Relaxed structures from a DFT study of interstitial B at the coincidence interface of tetragonal MoSi2(110) with two sheets of graphene

They can include metastable forms and reference structures, such as a clean host or a free molecule. Learned potentials proposed many of the starting structures, and made any amorphous part.

A periodic cell (BC52Mo24Si48), relaxed in r2SCAN+rVV10 with the first 38 atoms held:
125
Lattice="9.0194 0 0 4.4882 7.8234 0 0.1431 -0.2157 21.3268" pbc="T T T"
C 0.229 -0.022 15.705
C 7.858 0.377 15.692
C 2.656 0.578 15.69
C 1.267 0.98 15.689
C 5.082 1.182 15.696
C 3.694 1.58 15.695
C 7.508 1.781 15.691
C 6.119 2.185 15.692
C 9.935 2.381 15.688
C 8.547 2.784 15.687
C 3.344 2.985 15.715
C 10.973 3.387 15.701
C 5.771 3.59 15.687
C 4.384 3.991 15.701
C 8.198 4.189 15.678
C 6.811 4.592 15.677
C 10.623 4.79 15.678
C 9.237 5.19 15.684
C 4.03 5.392 15.701
C 11.661 5.792 15.689
C 6.461 5.994 15.694
C 5.07 6.396 15.718
C 8.884 6.595 15.711
C 7.495 6.999 15.694
C 11.312 7.197 15.695
C 9.923 7.601 15.713
Si 2.821 0.325 19.046
Si 11.767 5.507 19.044
Si 7.336 0.313 19.058
Si 5.017 1.593 19.059
Si 9.534 1.587 19.059
Mo 2.789 2.919 19.106
Mo 7.305 2.905 19.115
Si 5.071 4.234 19.056
Si 9.578 4.234 19.067
Si 7.263 5.503 19.064
Mo 5.035 6.819 19.105
Mo 9.533 6.828 19.109
Si 2.653 0.535 2.235
Si 7.165 0.534 2.24
Si 4.891 1.83 2.235
Si 9.4 1.83 2.239
Mo 2.638 3.137 2.233
Mo 7.15 3.138 2.233
Si 4.896 4.445 2.235
Si 9.408 4.445 2.24
Si 7.135 5.741 2.236
Si 11.644 5.741 2.24
Mo 4.883 7.048 2.234
Mo 9.393 7.05 2.233
Mo 3.769 1.189 4.491
Mo 8.278 1.192 4.497
Si 1.515 2.495 4.506
Si 6.03 2.496 4.494
Si 3.752 3.788 4.494
Si 8.266 3.79 4.506
Mo 6.013 5.096 4.492
Mo 10.522 5.094 4.497
Si 3.759 6.407 4.501
Si 8.273 6.405 4.491
Si 5.996 7.705 4.492
Si 10.512 7.702 4.5
Mo 4.873 7.064 6.729
Mo 9.391 7.053 6.727
Si 2.659 0.54 6.764
Si 7.172 0.555 6.787
Si 4.893 1.835 6.764
Si 9.392 1.838 6.818
Mo 2.627 3.142 6.754
Mo 7.147 3.153 6.755
Si 4.884 4.462 6.761
Si 9.401 4.454 6.812
Si 11.621 5.739 6.785
Si 7.118 5.758 6.76
Mo 3.837 1.171 8.915
Mo 5.942 5.143 8.908
Mo 8.304 1.189 8.996
Si 6.006 2.529 9.011
Si 3.767 3.789 8.998
Mo 10.474 5.105 8.993
Si 12.74 6.449 8.964
Si 8.255 6.461 8.999
Si 6.009 7.676 9.001
Si 10.533 7.674 8.965
Si 1.705 2.369 9.055
Si 8.06 3.946 9.056
B 9.372 3.127 10.199
C 9.359 3.133 11.928
C 7.281 1.137 12.225
C 9.719 1.704 12.246
C 7.942 3.55 12.225
C 10.421 4.163 12.206
C 10.058 5.549 12.241
C 2.426 -0.078 12.324
C 6.247 0.137 12.271
C 4.855 0.529 12.279
C 8.683 0.727 12.269
C 2.071 1.323 12.301
C 4.495 1.936 12.285
C 3.114 2.336 12.277
C 6.924 2.55 12.264
C 5.537 2.942 12.302
C 2.766 3.751 12.291
C 5.187 4.343 12.312
C 3.801 4.749 12.329
C 7.612 4.938 12.266
C 6.224 5.344 12.299
C 8.655 5.949 12.251
C 12.475 6.15 12.323
C 11.09 6.555 12.29
C 5.877 6.749 12.332
C 4.494 7.148 12.335
C 8.306 7.341 12.296
Mo 3.917 0.963 21.314
Mo 8.429 0.959 21.316
Si 1.675 2.274 21.279
Si 6.186 2.273 21.281
Si 3.895 3.561 21.279
Si 8.406 3.559 21.282
Mo 6.162 4.873 21.317
Mo 10.672 4.874 21.316
Si 3.919 6.185 21.277
Si 8.428 6.187 21.281
Si 6.14 7.471 21.278
Si 10.649 7.471 21.279

A periodic cell (BC52Mo24Si48), relaxed in r2SCAN+rVV10 with the first 38 atoms held:
125
Lattice="9.0194 0 0 4.4882 7.8234 0 0.1431 -0.2157 21.3268" pbc="T T T"
C 0.229 -0.022 15.705
C 7.858 0.377 15.692
C 2.656 0.578 15.69
C 1.267 0.98 15.689
C 5.082 1.182 15.696
C 3.694 1.58 15.695
C 7.508 1.781 15.691
C 6.119 2.185 15.692
C 9.935 2.381 15.688
C 8.547 2.784 15.687
C 3.344 2.985 15.715
C 10.973 3.387 15.701
C 5.771 3.59 15.687
C 4.384 3.991 15.701
C 8.198 4.189 15.678
C 6.811 4.592 15.677
C 10.623 4.79 15.678
C 9.237 5.19 15.684
C 4.03 5.392 15.701
C 11.661 5.792 15.689
C 6.461 5.994 15.694
C 5.07 6.396 15.718
C 8.884 6.595 15.711
C 7.495 6.999 15.694
C 11.312 7.197 15.695
C 9.923 7.601 15.713
Si 2.821 0.325 19.046
Si 11.767 5.507 19.044
Si 7.336 0.313 19.058
Si 5.017 1.593 19.059
Si 9.534 1.587 19.059
Mo 2.789 2.919 19.106
Mo 7.305 2.905 19.115
Si 5.071 4.234 19.056
Si 9.578 4.234 19.067
Si 7.263 5.503 19.064
Mo 5.035 6.819 19.105
Mo 9.533 6.828 19.109
Si 2.655 0.525 2.236
Si 7.167 0.524 2.24
Si 4.893 1.82 2.236
Si 9.402 1.819 2.241
Mo 2.642 3.129 2.235
Mo 7.153 3.129 2.235
Si 4.9 4.437 2.236
Si 9.412 4.437 2.241
Si 7.139 5.732 2.236
Si 11.648 5.733 2.24
Mo 4.886 7.039 2.234
Mo 9.396 7.041 2.233
Mo 3.773 1.171 4.492
Mo 8.284 1.168 4.498
Si 1.52 2.481 4.501
Si 6.034 2.478 4.493
Si 3.757 3.779 4.493
Si 8.273 3.776 4.502
Mo 6.018 5.087 4.493
Mo 10.528 5.089 4.499
Si 3.765 6.393 4.507
Si 8.279 6.395 4.494
Si 6 7.686 4.497
Si 10.515 7.688 4.507
Mo 2.635 3.135 6.73
Mo 7.154 3.124 6.73
Si 2.645 0.529 6.766
Si 7.167 0.527 6.816
Si 4.879 1.826 6.764
Si 9.386 1.81 6.789
Si 4.908 4.431 6.762
Si 9.425 4.45 6.786
Si 7.142 5.726 6.763
Si 11.645 5.735 6.817
Mo 4.879 7.035 6.758
Mo 9.398 7.046 6.753
Mo 3.698 1.198 8.917
Mo 6.08 5.05 8.911
Si 5.831 0.005 9.041
Mo 8.249 1.181 8.996
Si 6.015 2.519 9.002
Si 10.51 2.52 8.97
Si 3.768 3.733 9.002
Si 8.302 3.744 8.965
Mo 10.565 5.089 8.997
Si 8.256 6.402 8.999
Si 6.017 7.664 9.013
Si 3.961 6.253 9.075
B 11.656 7.08 10.204
C 11.614 7.116 11.932
C 6.762 0.722 12.25
C 9.198 1.291 12.233
C 10.911 4.702 12.25
C 10.549 6.089 12.213
C 4.008 6.701 12.244
C 0.537 -0.122 12.28
C 4.347 0.092 12.277
C 2.966 0.493 12.293
C 5.392 1.105 12.304
C 7.797 1.701 12.276
C 2.606 1.9 12.293
C 10.233 2.291 12.281
C 5.035 2.506 12.335
C 3.643 2.91 12.311
C 7.455 3.103 12.344
C 6.073 3.503 12.344
C 9.879 3.697 12.298
C 8.493 4.102 12.331
C 3.295 4.302 12.265
C 5.726 4.908 12.318
C 4.338 5.313 12.288
C 8.148 5.503 12.337
C 6.762 5.909 12.326
C 9.185 6.501 12.295
C 6.412 7.31 12.315
Mo 3.918 0.959 21.315
Mo 8.43 0.955 21.317
Si 1.677 2.27 21.279
Si 6.188 2.268 21.281
Si 3.897 3.556 21.279
Si 8.408 3.555 21.283
Mo 6.164 4.867 21.317
Mo 10.675 4.869 21.317
Si 3.921 6.18 21.277
Si 8.43 6.183 21.281
Si 6.141 7.466 21.278
Si 10.65 7.467 21.279
